Relaxed crystal structures

La5Al3Ti3O18 (P3), relaxed in HSE06:
{"group": "P3", "cell": {"a": 5.414, "c": 13.275}, "sites": [["La", "1c", "2/3", "1/3", 0.089], ["La", "1b", "1/3", "2/3", 0.3895], ["La", "1c", "2/3", "1/3", 0.5682], ["La", "1a", 0, 0, 0.7344], ["La", "1b", "1/3", "2/3", 0.9124], ["Ti", "1b", "1/3", "2/3", 0.1602], ["Ti", "1a", 0, 0, 0.478], ["Ti", "1c", "2/3", "1/3", 0.8234], ["Al", "1a", 0, 0, -0.0059], ["Al", "1c", "2/3", "1/3", 0.3178], ["Al", "1b", "1/3", "2/3", 0.6519], ["O", "3d", 0.5234, 0.0012, 0.2389], ["O", "3d", 0.4565, -0.0026, 0.7347], ["O", "3d", 0.2088, 0.3344, 0.5731], ["O", "3d", 0.1263, 0.3433, 0.0605], ["O", "3d", 0.8753, 0.673, 0.9003], ["O", "3d", 0.7875, 0.652, 0.4101]]}

La5Al3Ti3O18 (P-1), relaxed in HSE06:
{"group": "P-1", "cell": {"a": 9.368, "b": 9.369, "c": 9.361, "alpha": 80.51, "beta": 119.91, "gamma": 80.41}, "sites": [["La", "2i", 0.2902, 0.1269, 0.4561], ["La", "2i", 0.6283, 0.125, 0.1262], ["La", "2i", 0.2055, 0.3807, 0.0422], ["La", "2i", 0.5494, 0.3679, 0.7166], ["La", "2i", 0.8788, 0.3734, 0.3711], ["Ti", "2i", 0.9239, 0.2288, 0.0774], ["Ti", "2i", 0.2398, 0.2467, 0.7508], ["Ti", "2i", 0.595, 0.2456, 0.4278], ["Al", "1b", 0, 0, 0.5], ["Al", "1e", 0.5, 0.5, 0], ["Al", "2i", 0.1665, 0.5025, 0.332], ["Al", "2i", 0.3289, 0.0013, 0.1638], ["O", "2i", 0.8585, 0.3789, 0.8683], ["O", "2i", 0.9726, 0.1375, 0.3063], ["O", "2i", 0.6949, 0.3607, 0.0373], ["O", "2i", 0.1503, 0.1444, 0.1438], ["O", "2i", 0.0197, 0.3977, 0.1917], ["O", "2i", 0.7936, 0.1132, 0.9698], ["O", "2i", 0.2008, 0.3639, 0.5299], ["O", "2i", 0.3138, 0.1333, 0.9751], ["O", "2i", 0.0298, 0.3756, 0.69], ["O", "2i", 0.4706, 0.1371, 0.8033], ["O", "2i", 0.3531, 0.3993, 0.8537], ["O", "2i", 0.1509, 0.1031, 0.6373], ["O", "2i", 0.5221, 0.3713, 0.1931], ["O", "2i", 0.6213, 0.1318, 0.6285], ["O", "2i", 0.36, 0.3612, 0.3623], ["O", "2i", 0.798, 0.1411, 0.4511], ["O", "2i", 0.6797, 0.4038, 0.519], ["O", "2i", 0.4846, 0.101, 0.3098]]}

La5Al3Ti3O18 (P-1), relaxed in r2SCAN:
{"group": "P-1", "cell": {"a": 9.391, "b": 9.389, "c": 9.412, "alpha": 80.09, "beta": 119.87, "gamma": 80.67}, "sites": [["La", "2i", 0.2881, 0.1227, 0.4564], ["La", "2i", 0.6274, 0.1258, 0.1315], ["La", "2i", 0.2107, 0.3768, 0.0447], ["La", "2i", 0.5408, 0.3794, 0.7008], ["La", "2i", 0.8703, 0.3693, 0.3815], ["Ti", "2i", 0.919, 0.2444, 0.0833], ["Ti", "2i", 0.2378, 0.2489, 0.7472], ["Al", "2i", 0.5883, 0.2507, 0.4205], ["Al", "1b", 0, 0, 0.5], ["Al", "1e", 0.5, 0.5, 0], ["Al", "2i", 0.1684, 0.5039, 0.3327], ["Ti", "2i", 0.3232, -0.0044, 0.1694], ["O", "2i", 0.8463, 0.3922, 0.8674], ["O", "2i", 0.9719, 0.1298, 0.3019], ["O", "2i", 0.7208, 0.3818, 0.0733], ["O", "2i", 0.1223, 0.1372, 0.1092], ["O", "2i", 0.0568, 0.3738, 0.2039], ["O", "2i", 0.7564, 0.1445, 0.9557], ["O", "2i", 0.1832, 0.3833, 0.5293], ["O", "2i", 0.3251, 0.115, 0.9706], ["O", "2i", 0.0543, 0.3834, 0.732], ["O", "2i", 0.4409, 0.1255, 0.7574], ["O", "2i", 0.397, 0.3671, 0.8729], ["O", "2i", 0.1161, 0.1274, 0.6213], ["O", "2i", 0.5196, 0.3806, 0.1994], ["O", "2i", 0.6325, 0.1194, 0.6227], ["O", "2i", 0.3852, 0.3699, 0.399], ["O", "2i", 0.7767, 0.127, 0.4289], ["O", "2i", 0.7068, 0.384, 0.5259], ["O", "2i", 0.448, 0.1322, 0.2946]]}

La5Al3Ge3O18 (P-1), relaxed in HSE06:
{"group": "P-1", "cell": {"a": 9.278, "b": 9.254, "c": 9.265, "alpha": 80.28, "beta": 120.06, "gamma": 80.59}, "sites": [["La", "2i", 0.2896, 0.1214, 0.457], ["La", "2i", 0.6306, 0.1232, 0.1324], ["La", "2i", 0.2082, 0.377, 0.0425], ["La", "2i", 0.5443, 0.3745, 0.703], ["La", "2i", 0.8738, 0.3682, 0.3828], ["Ge", "2i", 0.919, 0.2431, 0.0815], ["Ge", "2i", 0.2425, 0.2502, 0.7483], ["Al", "2i", 0.5895, 0.2498, 0.4216], ["Al", "1b", 0, 0, 0.5], ["Al", "1e", 0.5, 0.5, 0], ["Al", "2i", 0.1666, 0.5054, 0.3314], ["Ge", "2i", 0.3204, -0.0003, 0.1632], ["O", "2i", 0.8583, 0.3801, 0.8734], ["O", "2i", 0.966, 0.1383, 0.2982], ["O", "2i", 0.7148, 0.3742, 0.0551], ["O", "2i", 0.1315, 0.1372, 0.1273], ["O", "2i", 0.0425, 0.3801, 0.1959], ["O", "2i", 0.7706, 0.1325, 0.9624], ["O", "2i", 0.1974, 0.3682, 0.5343], ["O", "2i", 0.3133, 0.1276, 0.9715], ["O", "2i", 0.05, 0.3855, 0.7134], ["O", "2i", 0.4531, 0.1237, 0.7847], ["O", "2i", 0.3787, 0.3759, 0.8617], ["O", "2i", 0.1294, 0.1229, 0.6291], ["O", "2i", 0.5268, 0.3729, 0.1972], ["O", "2i", 0.6207, 0.1272, 0.6264], ["O", "2i", 0.3768, 0.3726, 0.3801], ["O", "2i", 0.783, 0.1256, 0.4399], ["O", "2i", 0.7008, 0.389, 0.5233], ["O", "2i", 0.4557, 0.1192, 0.2969]]}
